Relaxed structures: Pnma La2TiO5(001) on P63/mmc SrIn2P2(0001)

2 cells of La2TiO5(001) on 6 of SrIn2P2(0001), with [010] along [11-20]; the film is strained by +4.8% and −2.9% in the plane and −1.2% along its normal. The learned potential PET-MAD placed the film on the substrate, for up to three pairs of terminations. DFT then relaxed up to 6 Å on each side of the interface, with the rest of the substrate held and the rest of the film rigid, and the same atoms of each slab alone.

The interface (36 In, 32 La, 80 O, 36 P, 18 Sr and 16 Ti atoms), relaxed in r2SCAN+rVV10:
218
Lattice="4.1076 0 0 0 21.3436 0 0 0 61.44" pbc="T T F"
In 2.053 1.188 6.963
In 0 4.745 6.963
In 2.053 8.302 6.963
In 0 11.859 6.963
In 2.053 15.417 6.963
In 0 18.974 6.963
P 0 2.374 8.175
P 2.054 5.932 8.175
P 0 9.489 8.175
P 2.054 13.046 8.175
P 0 16.604 8.175
P 2.054 20.161 8.175
Sr 0 0.002 10.102
Sr 2.054 3.559 10.102
Sr 0 7.116 10.102
Sr 2.054 10.674 10.102
Sr 0 14.231 10.102
Sr 2.054 17.788 10.102
P 2.054 1.186 12.085
P 0 4.743 12.085
P 2.054 8.3 12.085
P 0 11.858 12.085
P 2.054 15.415 12.085
P 0 18.972 12.085
In 0 2.372 13.219
In 2.054 5.929 13.219
In 0 9.486 13.219
In 2.054 13.043 13.219
In 0 16.601 13.219
In 2.054 20.158 13.219
In 0 2.372 15.998
In 2.054 5.929 15.998
In 0 9.486 15.998
In 2.054 13.043 15.998
In 0 16.601 15.998
In 2.054 20.158 15.998
P 2.054 1.186 17.133
P 0 4.743 17.133
P 2.054 8.3 17.133
P 0 11.858 17.133
P 2.054 15.415 17.133
P 0 18.972 17.133
Sr 0 0 19.079
Sr 2.054 3.557 19.079
Sr 0 7.114 19.079
Sr 2.054 10.672 19.079
Sr 0 14.229 19.079
Sr 2.054 17.786 19.079
P 0 2.372 21.025
P 2.054 5.929 21.025
P 0 9.486 21.025
P 2.054 13.043 21.025
P 0 16.601 21.025
P 2.054 20.158 21.025
In 2.054 1.186 22.159
In 0 4.743 22.159
In 2.054 8.3 22.159
In 0 11.858 22.159
In 2.054 15.415 22.159
In 0 18.972 22.159
In 2.054 1.186 24.938
In 0 4.743 24.938
In 2.054 8.3 24.938
In 0 11.858 24.938
In 2.054 15.415 24.938
In 0 18.972 24.938
P 0 2.372 26.073
P 2.054 5.929 26.073
P 0 9.486 26.073
P 2.054 13.043 26.073
P 0 16.601 26.073
P 2.054 20.158 26.073
Sr 0.029 0.022 27.996
Sr 0.116 7.12 28.016
Sr 2.106 10.698 28.046
Sr 4.001 14.244 27.977
Sr 1.863 17.874 27.997
Sr 2.154 3.519 28.11
P 2.123 1.109 29.82
P 2.26 8.436 29.872
P 3.806 19.069 29.901
P 0.236 4.695 30.143
P 0.198 11.939 30.202
P 1.535 15.401 30.197
In 2.329 6.1 30.839
In 3.445 16.874 30.917
In 0.23 9.4 31.289
In 2.3 13.063 31.26
In 1.746 20.232 31.312
In 0.077 1.79 31.379
O 2.488 6.172 32.89
O 3 16.674 32.984
O 2.652 13.733 33.265
La 0.549 4.543 33.358
La 0.868 15.356 33.461
O 2.591 3.522 33.872
O 2.68 10.626 33.886
O 2.822 0.026 33.956
Ti 0.373 10.378 33.995
Ti 0.502 21.276 33.988
La 2.763 18.415 34.829
O 0.69 19.692 34.846
La 2.613 7.479 34.884
O 0.541 8.916 34.928
O 0.586 6.206 35.082
O 0.749 17.004 35.142
O 0.625 11.619 35.363
O 0.674 0.985 35.459
La 2.679 12.758 35.547
La 2.684 2.229 35.704
O 0.638 14.337 35.741
O 0.586 3.561 36.203
Ti 0.472 15.939 36.641
Ti 0.455 5.255 36.688
O 2.706 5.664 36.716
O 2.782 16.214 36.68
O 2.665 8.628 37.04
O 2.724 19.234 36.994
La 0.646 9.919 37.368
La 0.669 20.62 37.356
O 2.685 0.707 37.706
O 2.673 11.506 37.654
O 0.663 5.594 38.484
O 0.663 16.266 38.484
La 2.691 7.066 38.819
La 2.691 17.738 38.819
O 0.651 8.395 39.213
O 0.651 19.067 39.213
O 0.601 0.66 39.501
Ti 2.848 1.055 39.538
O 0.601 11.332 39.501
Ti 2.848 11.727 39.538
O 2.717 2.701 40.154
O 2.717 13.373 40.154
La 0.652 4.144 40.497
La 0.652 14.816 40.497
O 2.687 5.419 40.676
O 2.687 16.091 40.676
O 2.685 0.079 41.121
O 2.685 10.751 41.121
La 0.652 9.475 41.302
La 0.652 20.147 41.302
O 2.716 8.035 41.653
O 2.716 18.707 41.653
O 0.6 5.995 42.3
Ti 2.845 6.391 42.264
O 0.6 16.667 42.3
Ti 2.845 17.063 42.264
O 0.651 3.068 42.585
O 0.651 13.74 42.585
La 2.691 1.732 42.972
La 2.691 12.404 42.972
O 0.666 0.265 43.306
O 0.666 10.937 43.306
O 2.681 6.092 44.105
O 2.681 16.764 44.105
La 0.654 4.621 44.435
La 0.654 15.293 44.435
O 2.693 3.287 44.822
O 2.693 13.959 44.822
O 2.753 0.349 45.111
Ti 0.481 10.631 45.148
O 2.753 11.021 45.111
Ti 0.481 21.303 45.148
O 0.626 8.98 45.757
O 0.626 19.652 45.757
La 2.692 7.544 46.117
La 2.692 18.216 46.117
O 0.657 6.268 46.296
O 0.657 16.94 46.296
O 0.661 0.929 46.739
O 0.661 11.601 46.739
La 2.693 2.207 46.913
La 2.693 12.879 46.913
O 0.628 3.65 47.269
O 0.628 14.322 47.269
Ti 0.496 5.293 47.88
O 2.752 5.69 47.915
Ti 0.496 15.965 47.88
O 2.752 16.362 47.915
O 2.694 8.623 48.21
O 2.694 19.294 48.21
La 0.654 9.959 48.599
La 0.654 20.631 48.599
O 2.681 0.759 48.929
O 2.681 11.431 48.929
O 0.676 5.638 49.718
O 0.676 16.31 49.718
La 2.694 7.104 50.049
La 2.694 17.776 50.049
O 0.65 8.456 50.412
O 0.65 19.128 50.412
O 0.599 0.784 50.694
Ti 2.876 1.178 50.704
O 0.599 11.456 50.694
Ti 2.876 11.85 50.704
O 2.766 2.925 50.987
O 2.767 13.597 50.987
La 0.707 4.046 51.753
La 0.707 14.718 51.753
O 2.741 5.484 52.107
O 2.741 16.156 52.107
O 2.673 0.268 52.352
O 2.673 10.94 52.352
La 0.639 9.594 52.567
La 0.639 20.266 52.567
O 2.707 8.133 52.651
O 2.707 18.805 52.651
Ti 2.867 6.599 53.474
Ti 2.867 17.27 53.474
O 0.85 2.969 53.665
O 0.85 13.641 53.665
O 0.54 6.54 53.849
O 0.54 17.212 53.849
La 2.536 1.532 54.29
La 2.536 12.204 54.29
O 0.716 0.239 54.488
O 0.716 10.911 54.488

The strained slab of Pnma La2TiO5(001) alone (32 La, 80 O and 16 Ti atoms), relaxed in r2SCAN+rVV10:
128
Lattice="4.1076 0 0 0 21.3436 0 0 0 34.56" pbc="T T F"
O 2.665 6.057 6.555
O 2.665 16.729 6.555
La 0.714 4.771 6.78
La 0.714 15.442 6.78
O 2.797 10.462 7.092
O 2.797 21.134 7.092
O 2.582 3.364 7.305
O 2.582 14.036 7.305
Ti 0.484 10.411 7.486
Ti 0.484 21.083 7.486
O 0.629 8.891 8.339
O 0.629 19.563 8.339
La 2.693 7.431 8.44
La 2.693 18.102 8.44
O 0.655 6.12 8.671
O 0.655 16.792 8.671
O 0.593 0.86 8.851
O 0.593 11.532 8.851
La 2.639 2.284 9.235
La 2.639 12.956 9.235
O 0.575 3.424 9.92
O 0.575 14.095 9.92
Ti 0.454 5.164 10.284
O 2.729 5.531 10.281
Ti 0.454 15.836 10.284
O 2.729 16.203 10.281
O 2.686 8.57 10.585
O 2.686 19.242 10.585
La 0.642 9.925 10.934
La 0.642 20.597 10.934
O 2.662 0.731 11.254
O 2.662 11.403 11.254
O 0.651 5.597 12.055
O 0.651 16.269 12.055
La 2.678 7.07 12.39
La 2.678 17.741 12.39
O 0.638 8.399 12.784
O 0.638 19.07 12.784
O 0.588 0.663 13.072
Ti 2.835 1.058 13.109
O 0.588 11.335 13.072
Ti 2.835 11.73 13.109
O 2.704 2.704 13.725
O 2.704 13.376 13.725
La 0.639 4.148 14.068
La 0.639 14.819 14.068
O 2.674 5.423 14.247
O 2.674 16.094 14.247
O 2.673 0.083 14.692
O 2.673 10.755 14.692
La 0.64 9.478 14.873
La 0.64 20.15 14.873
O 2.704 8.038 15.224
O 2.704 18.71 15.224
Ti 2.832 6.395 15.835
Ti 2.832 17.067 15.835
O 0.587 5.998 15.871
O 0.587 16.67 15.871
O 0.638 3.072 16.156
O 0.638 13.744 16.156
La 2.679 1.735 16.543
La 2.679 12.407 16.543
O 0.653 0.268 16.878
O 0.653 10.94 16.878
O 2.668 6.095 17.676
O 2.668 16.767 17.676
La 0.642 4.624 18.007
La 0.642 15.296 18.007
O 2.681 3.29 18.393
O 2.681 13.962 18.393
O 2.741 0.352 18.682
Ti 0.468 10.634 18.719
O 2.741 11.024 18.682
Ti 0.468 21.306 18.719
O 0.613 8.984 19.328
O 0.613 19.656 19.328
La 2.68 7.547 19.688
La 2.68 18.219 19.688
O 0.645 6.272 19.867
O 0.645 16.944 19.867
O 0.648 0.933 20.31
O 0.648 11.604 20.31
La 2.681 2.21 20.484
La 2.681 12.882 20.484
O 0.615 3.653 20.84
O 0.615 14.325 20.84
Ti 0.484 5.297 21.451
O 2.739 5.694 21.486
Ti 0.484 15.968 21.451
O 2.739 16.366 21.486
O 2.681 8.626 21.782
O 2.681 19.298 21.782
La 0.641 9.963 22.17
La 0.641 20.634 22.17
O 2.668 0.762 22.5
O 2.668 11.434 22.5
O 0.663 5.641 23.289
O 0.663 16.313 23.289
La 2.682 7.107 23.62
La 2.682 17.779 23.62
O 0.638 8.459 23.983
O 0.638 19.131 23.983
O 0.586 0.787 24.265
Ti 2.864 1.181 24.275
O 0.586 11.459 24.265
Ti 2.864 11.853 24.275
O 2.754 2.928 24.558
O 2.754 13.6 24.558
La 0.694 4.05 25.324
La 0.694 14.722 25.324
O 2.728 5.488 25.678
O 2.728 16.16 25.678
O 2.66 0.272 25.924
O 2.66 10.943 25.924
La 0.626 9.598 26.138
La 0.626 20.269 26.138
O 2.694 8.137 26.223
O 2.694 18.808 26.223
Ti 2.854 6.602 27.045
Ti 2.854 17.274 27.045
O 0.837 2.972 27.236
O 0.837 13.644 27.236
O 0.527 6.543 27.42
O 0.527 17.215 27.42
La 2.523 1.535 27.861
La 2.523 12.207 27.861
O 0.703 0.242 28.059
O 0.703 10.914 28.059

The interface (36 In, 32 La, 80 O, 36 P, 18 Sr and 16 Ti atoms), relaxed in r2SCAN+rVV10:
218
Lattice="4.1076 0 0 0 21.3436 0 0 0 64" pbc="T T F"
In 2.053 1.188 7.27
In 0 4.745 7.27
In 2.053 8.302 7.27
In 0 11.859 7.27
In 2.053 15.417 7.27
In 0 18.974 7.27
P 0 2.374 8.482
P 2.054 5.932 8.482
P 0 9.489 8.482
P 2.054 13.046 8.482
P 0 16.604 8.482
P 2.054 20.161 8.482
Sr 0 0.002 10.409
Sr 2.054 3.559 10.409
Sr 0 7.116 10.409
Sr 2.054 10.674 10.409
Sr 0 14.231 10.409
Sr 2.054 17.788 10.409
P 2.054 1.186 12.392
P 0 4.743 12.392
P 2.054 8.3 12.392
P 0 11.858 12.392
P 2.054 15.415 12.392
P 0 18.972 12.392
In 0 2.372 13.526
In 2.054 5.929 13.526
In 0 9.486 13.526
In 2.054 13.043 13.526
In 0 16.601 13.526
In 2.054 20.158 13.526
In 0 2.372 16.305
In 2.054 5.929 16.305
In 0 9.486 16.305
In 2.054 13.043 16.305
In 0 16.601 16.305
In 2.054 20.158 16.305
P 2.054 1.186 17.44
P 0 4.743 17.44
P 2.054 8.3 17.44
P 0 11.858 17.44
P 2.054 15.415 17.44
P 0 18.972 17.44
Sr 0 0 19.386
Sr 2.054 3.557 19.386
Sr 0 7.114 19.386
Sr 2.054 10.672 19.386
Sr 0 14.229 19.386
Sr 2.054 17.786 19.386
P 0 2.372 21.332
P 2.054 5.929 21.332
P 0 9.486 21.332
P 2.054 13.043 21.332
P 0 16.601 21.332
P 2.054 20.158 21.332
In 2.054 1.186 22.466
In 0 4.743 22.466
In 2.054 8.3 22.466
In 0 11.858 22.466
In 2.054 15.415 22.466
In 0 18.972 22.466
In 2.054 1.186 25.245
In 0 4.743 25.245
In 2.054 8.3 25.245
In 0 11.858 25.245
In 2.054 15.415 25.245
In 0 18.972 25.245
P 0 2.372 26.38
P 2.054 5.929 26.38
P 0 9.486 26.38
P 2.054 13.043 26.38
P 0 16.601 26.38
P 2.054 20.158 26.38
Sr 0.014 0.079 28.301
Sr 2.058 3.505 28.284
Sr 4.099 7.129 28.322
Sr 2.064 17.729 28.298
Sr 2.045 10.727 28.405
Sr 4.1 14.175 28.406
P 0.009 4.665 30.136
P 2.068 1.293 30.305
P 4.096 11.917 30.343
P 2.038 15.385 30.311
P 0.035 18.912 30.278
P 2.026 8.247 30.394
In 2.101 20.295 30.906
In 2.064 5.647 31.229
In 4.07 9.625 31.283
In 4.087 16.41 31.464
In 0.012 2.331 31.978
In 2.041 12.982 31.998
O 4.042 9.196 33.362
La 1.978 7.959 33.675
La 1.957 18.454 33.66
O 3.994 19.662 33.665
O 2.012 9.84 35.099
O 1.991 6.661 35.247
Ti 3.96 10.046 35.332
O 1.949 17.176 35.251
O 1.913 20.157 35.341
Ti 0.028 20.512 35.394
O 4.049 0.893 35.87
O 4.031 11.643 36.035
La 1.993 2.439 36.375
La 1.982 13.232 36.395
O 4.047 14.321 36.61
O 4.06 3.553 36.664
O 4.033 8.984 36.771
O 3.988 19.611 36.97
La 1.935 18.214 37.293
La 1.949 7.463 37.359
O 4.005 6.468 38.023
O 2.026 4.402 38.138
Ti 3.897 4.671 38.14
Ti 3.905 15.37 38.148
O 3.987 17.141 38.057
O 2.016 15.005 38.158
O 1.984 1.338 38.355
O 1.982 11.995 38.357
La 4.043 10.612 38.755
La 4.029 21.252 38.785
O 1.962 9.183 39.131
O 1.956 19.883 39.157
O 4.057 4.253 39.923
O 4.057 14.924 39.923
La 1.976 2.78 40.258
La 1.976 13.452 40.258
O 4.044 1.451 40.651
O 4.044 12.123 40.651
O 3.994 9.187 40.94
O 3.994 19.858 40.94
Ti 2.133 8.792 40.976
Ti 2.133 19.463 40.976
O 2.002 7.146 41.592
O 2.002 17.818 41.592
La 4.045 5.702 41.935
La 4.045 16.374 41.935
O 1.972 4.428 42.114
O 1.972 15.099 42.114
O 1.971 9.767 42.559
O 1.971 20.439 42.559
La 4.046 0.372 42.741
La 4.046 11.044 42.741
O 2.002 1.812 43.092
O 2.002 12.484 43.092
Ti 2.13 3.455 43.702
O 3.993 3.852 43.738
Ti 2.13 14.127 43.702
O 3.993 14.523 43.738
O 4.044 6.778 44.023
O 4.044 17.45 44.023
La 1.977 8.115 44.41
La 1.977 18.786 44.41
O 4.059 9.582 44.745
O 4.059 20.254 44.745
O 1.967 3.755 45.544
O 1.967 14.427 45.544
La 4.048 5.226 45.874
La 4.048 15.898 45.874
O 1.979 6.56 46.261
O 1.979 17.232 46.261
O 2.039 9.498 46.549
O 2.039 20.17 46.549
Ti 3.874 9.887 46.586
Ti 3.874 20.559 46.586
O 4.019 0.866 47.195
O 4.019 11.538 47.195
La 1.978 2.303 47.556
La 1.978 12.975 47.556
O 4.051 3.578 47.734
O 4.051 14.25 47.734
O 4.054 8.917 48.177
O 4.054 19.589 48.177
La 1.979 7.64 48.351
La 1.979 18.312 48.351
O 4.021 6.197 48.707
O 4.021 16.869 48.707
Ti 3.89 4.553 49.318
Ti 3.89 15.225 49.318
O 2.038 4.156 49.353
O 2.038 14.828 49.353
O 1.98 1.224 49.649
O 1.98 11.896 49.649
La 4.047 10.559 50.037
La 4.047 21.231 50.037
O 1.967 9.088 50.367
O 1.967 19.759 50.367
O 4.063 4.17 51.146
O 4.063 14.841 51.146
La 1.981 2.781 51.492
La 1.981 13.453 51.492
O 4.047 1.345 51.948
O 4.047 12.017 51.948
O 4.004 9.018 52.136
O 4.004 19.69 52.136
Ti 2.116 8.66 52.155
Ti 2.116 19.332 52.155
O 2.019 6.894 52.348
O 2.019 17.566 52.348
La 4.075 5.82 53.132
La 4.075 16.492 53.132
O 2.002 4.353 53.388
O 2.002 15.025 53.388
O 1.978 9.73 53.656
O 1.978 20.402 53.656
La 4.046 0.177 53.902
La 4.046 10.849 53.902
O 2.013 1.707 54.435
O 2.013 12.379 54.435
Ti 2.122 3.395 54.924
Ti 2.122 14.067 54.924
O 4.03 3.689 55.047
O 4.03 14.361 55.047
O 4.054 6.605 55.266
O 4.054 17.277 55.266
O 2.017 4.211 56.705
O 2.017 14.883 56.705
La 4.08 5.221 56.81
La 4.08 15.893 56.81

The strained slab of Pnma La2TiO5(001) alone (32 La, 80 O and 16 Ti atoms), relaxed in r2SCAN+rVV10:
128
Lattice="4.1076 0 0 0 21.3436 0 0 0 38.4" pbc="T T F"
La 1.977 8.152 7.537
La 1.977 18.827 7.537
O 4.037 9.205 7.615
O 4.037 19.88 7.615
O 1.987 6.767 9.057
O 1.987 17.441 9.057
O 2.015 9.69 9.299
O 2.015 20.363 9.3
Ti 3.942 9.976 9.402
Ti 3.943 20.649 9.403
O 4.04 1.01 9.873
O 4.04 11.681 9.87
La 2.004 2.476 10.487
La 2.004 13.147 10.487
O 4.072 3.618 10.671
O 4.072 14.289 10.671
O 4.047 9.008 10.937
O 4.047 19.679 10.937
La 1.972 7.555 11.197
La 1.972 18.227 11.197
O 4.02 17.126 11.949
O 4.02 6.455 11.95
O 2.045 4.32 12.204
Ti 3.928 4.689 12.181
O 2.045 14.991 12.204
Ti 3.928 15.36 12.18
O 2.005 1.294 12.422
O 2.005 11.966 12.421
La 4.069 10.55 12.865
La 4.069 21.223 12.865
O 1.988 9.157 13.192
O 1.988 19.829 13.192
O 4.081 4.257 13.976
O 4.081 14.929 13.976
La 2.001 2.785 14.31
La 2.001 13.457 14.31
O 4.069 1.456 14.704
O 4.069 12.128 14.704
Ti 2.158 8.796 15.029
O 4.018 9.191 14.992
Ti 2.158 19.468 15.029
O 4.018 19.863 14.992
O 2.027 7.15 15.645
O 2.027 17.822 15.645
La 4.069 5.707 15.988
La 4.069 16.379 15.988
O 1.997 4.432 16.167
O 1.997 15.104 16.167
O 1.995 9.772 16.612
O 1.995 20.444 16.612
La 4.07 0.376 16.794
La 4.07 11.048 16.794
O 2.026 1.816 17.145
O 2.026 12.488 17.145
Ti 2.155 3.46 17.755
O 4.018 3.856 17.791
Ti 2.155 14.132 17.755
O 4.018 14.528 17.791
O 4.068 6.783 18.076
O 4.068 17.455 18.076
La 2.001 8.119 18.463
La 2.001 18.791 18.463
O 4.084 9.587 18.798
O 4.084 20.258 18.798
O 1.991 3.759 19.597
O 1.991 14.431 19.597
La 4.072 5.23 19.927
La 4.072 15.902 19.927
O 2.003 6.564 20.314
O 2.003 17.236 20.314
O 2.064 9.502 20.602
Ti 3.898 9.892 20.639
O 2.064 20.174 20.602
Ti 3.898 20.564 20.639
O 4.044 0.871 21.248
O 4.044 11.543 21.248
La 2.002 2.307 21.608
La 2.002 12.979 21.608
O 4.075 3.583 21.787
O 4.075 14.255 21.787
O 4.079 8.922 22.23
O 4.079 19.594 22.23
La 2.003 7.644 22.404
La 2.003 18.316 22.404
O 4.046 6.201 22.76
O 4.046 16.873 22.76
O 2.062 4.161 23.406
Ti 3.914 4.558 23.371
O 2.062 14.833 23.406
Ti 3.914 15.23 23.371
O 2.004 1.229 23.702
O 2.004 11.9 23.702
La 4.072 10.564 24.09
La 4.072 21.236 24.09
O 1.991 9.092 24.42
O 1.991 19.764 24.42
O 4.087 4.174 25.199
O 4.087 14.846 25.199
La 2.005 2.786 25.545
La 2.005 13.458 25.545
O 4.071 1.349 26
O 4.071 12.021 26
Ti 2.141 8.665 26.208
O 4.028 9.023 26.189
Ti 2.141 19.336 26.208
O 4.028 19.695 26.189
O 2.044 6.898 26.401
O 2.044 17.57 26.401
La 4.099 5.825 27.184
La 4.099 16.496 27.184
O 2.026 4.357 27.441
O 2.026 15.029 27.441
O 2.003 9.735 27.709
O 2.003 20.407 27.709
La 4.071 0.181 27.955
La 4.071 10.853 27.955
O 2.038 1.712 28.488
O 2.038 12.383 28.488
Ti 2.146 3.4 28.977
Ti 2.146 14.072 28.977
O 4.054 3.693 29.1
O 4.054 14.365 29.1
O 4.079 6.609 29.319
O 4.079 17.281 29.319
O 2.041 4.215 30.758
O 2.041 14.887 30.758
La 4.104 5.225 30.863
La 4.104 15.897 30.863

The interface (36 In, 32 La, 80 O, 36 P, 18 Sr and 16 Ti atoms), relaxed in r2SCAN+rVV10:
218
Lattice="4.1076 0 0 0 21.3436 0 0 0 64" pbc="T T F"
In 2.053 1.188 6.535
In 0 4.745 6.535
In 2.053 8.302 6.535
In 0 11.859 6.535
In 2.053 15.417 6.535
In 0 18.974 6.535
P 0 2.374 7.747
P 2.054 5.932 7.747
P 0 9.489 7.747
P 2.054 13.046 7.747
P 0 16.604 7.747
P 2.054 20.161 7.747
Sr 0 0.002 9.674
Sr 2.054 3.559 9.674
Sr 0 7.116 9.674
Sr 2.054 10.674 9.674
Sr 0 14.231 9.674
Sr 2.054 17.788 9.674
P 2.054 1.186 11.657
P 0 4.743 11.657
P 2.054 8.3 11.657
P 0 11.858 11.657
P 2.054 15.415 11.657
P 0 18.972 11.657
In 0 2.372 12.791
In 2.054 5.929 12.791
In 0 9.486 12.791
In 2.054 13.043 12.791
In 0 16.601 12.791
In 2.054 20.158 12.791
In 0 2.372 15.57
In 2.054 5.929 15.57
In 0 9.486 15.57
In 2.054 13.043 15.57
In 0 16.601 15.57
In 2.054 20.158 15.57
P 2.054 1.186 16.705
P 0 4.743 16.705
P 2.054 8.3 16.705
P 0 11.858 16.705
P 2.054 15.415 16.705
P 0 18.972 16.705
Sr 0 0 18.651
Sr 2.054 3.557 18.651
Sr 0 7.114 18.651
Sr 2.054 10.672 18.651
Sr 0 14.229 18.651
Sr 2.054 17.786 18.651
P 0 2.372 20.597
P 2.054 5.929 20.597
P 0 9.486 20.597
P 2.054 13.043 20.597
P 0 16.601 20.597
P 2.054 20.158 20.597
In 2.054 1.186 21.732
In 0 4.743 21.732
In 2.054 8.3 21.732
In 0 11.858 21.732
In 2.054 15.415 21.732
In 0 18.972 21.732
In 2.054 1.186 24.51
In 0 4.743 24.51
In 2.054 8.3 24.51
In 0 11.858 24.51
In 2.054 15.415 24.51
In 0 18.972 24.51
P 0 2.372 25.645
P 2.054 5.929 25.645
P 0 9.486 25.645
P 2.054 13.043 25.645
P 0 16.601 25.645
P 2.054 20.158 25.645
Sr 2.006 3.571 27.57
Sr 0.028 7.142 27.606
Sr 0.049 14.24 27.575
Sr 2.032 17.811 27.606
Sr 4.007 21.319 27.646
Sr 2.157 10.649 27.653
P 2.11 8.285 29.502
P 4.061 18.957 29.5
P 1.823 1.162 29.59
P 4.059 4.819 29.562
P 0.238 11.838 29.604
P 2.107 15.486 29.574
In 3.836 2.461 30.436
In 2.333 13.13 30.465
In 2.022 5.987 30.747
In 0.037 16.661 30.743
In 0.065 9.278 30.941
In 2.002 19.95 30.941
O 3.594 2.133 32.464
O 2.579 12.801 32.494
La 1.425 1.046 33.122
La 0.629 11.697 33.149
O 2.821 10.685 34.138
O 3.42 0.048 34.169
O 1.31 0.968 35.727
O 0.867 11.549 35.781
Ti 3.047 0.246 35.895
Ti 2.7 10.902 35.896
O 2.871 9.314 36.721
O 3.011 19.986 36.721
La 0.951 7.74 36.907
La 0.981 18.433 36.904
O 3.029 6.575 37.029
O 3.045 17.253 37.035
O 3.236 1.265 37.499
O 2.934 11.948 37.487
La 1.113 2.47 37.72
La 0.879 13.137 37.727
O 3.104 3.801 38.188
O 2.952 14.472 38.187
Ti 2.979 5.528 38.559
O 1.021 5.904 38.596
Ti 2.895 16.204 38.559
O 1.013 16.598 38.6
O 0.932 8.857 38.889
O 0.993 19.539 38.892
La 3.01 10.21 39.236
La 3.075 20.884 39.245
O 1.014 1.046 39.587
O 0.93 11.71 39.591
O 3.057 5.871 40.397
O 3.057 16.542 40.397
La 0.977 7.343 40.732
La 0.977 18.015 40.732
O 3.045 8.672 41.126
O 3.045 19.344 41.126
O 2.994 0.936 41.414
O 2.994 11.608 41.414
Ti 1.134 1.332 41.45
Ti 1.134 12.003 41.45
O 1.003 2.977 42.067
O 1.003 13.649 42.067
La 3.046 4.421 42.41
La 3.046 15.093 42.41
O 0.973 5.696 42.589
O 0.973 16.367 42.589
O 0.972 0.356 43.034
O 0.972 11.028 43.034
La 3.046 9.751 43.215
La 3.046 20.423 43.215
O 1.002 8.311 43.566
O 1.002 18.983 43.566
O 2.994 6.272 44.213
Ti 1.131 6.668 44.177
O 2.994 16.943 44.213
Ti 1.131 17.34 44.177
O 3.045 3.345 44.498
O 3.045 14.017 44.498
La 0.978 2.009 44.885
La 0.978 12.68 44.885
O 3.06 0.541 45.219
O 3.06 11.213 45.219
O 0.967 6.368 46.018
O 0.967 17.04 46.018
La 3.048 4.897 46.348
La 3.048 15.569 46.348
O 0.98 3.563 46.735
O 0.98 14.235 46.735
O 1.04 0.625 47.024
O 1.04 11.297 47.024
Ti 2.874 0.236 47.06
Ti 2.874 10.908 47.06
O 3.02 9.257 47.67
O 3.02 19.929 47.67
La 0.979 7.82 48.03
La 0.979 18.492 48.03
O 3.051 6.545 48.209
O 3.051 17.217 48.209
O 3.055 1.206 48.652
O 3.055 11.878 48.652
La 0.98 2.483 48.826
La 0.98 13.155 48.826
O 3.022 3.926 49.181
O 3.022 14.598 49.181
Ti 2.89 5.57 49.793
O 1.038 5.967 49.827
Ti 2.89 16.241 49.793
O 1.038 16.639 49.827
O 0.98 8.899 50.123
O 0.98 19.571 50.123
La 3.048 10.236 50.512
La 3.048 20.907 50.512
O 0.967 1.036 50.842
O 0.967 11.707 50.842
O 3.063 5.86 51.655
O 3.063 16.532 51.655
La 0.985 7.367 52.017
La 0.985 18.038 52.017
O 3.052 8.742 52.365
O 3.052 19.413 52.365
O 3.001 0.993 52.618
O 3.001 11.664 52.618
Ti 1.115 1.415 52.663
Ti 1.115 12.086 52.663
O 1.022 3.158 52.918
O 1.022 13.83 52.918
La 3.062 4.465 53.557
La 3.062 15.137 53.557
O 0.983 5.689 53.751
O 0.983 16.361 53.751
O 0.982 0.385 54.201
O 0.982 11.057 54.201
La 3.056 9.86 54.339
La 3.056 20.532 54.339
O 1.019 8.318 54.51
O 1.019 18.989 54.51
O 3.019 6.277 55.376
Ti 1.073 6.756 55.378
O 3.019 16.949 55.376
Ti 1.073 17.428 55.378
O 0.923 4.481 56.804
O 0.923 15.153 56.804
O 0.89 7.068 57.155
O 0.89 17.739 57.155
La 3.209 5.408 57.463
La 3.209 16.08 57.463
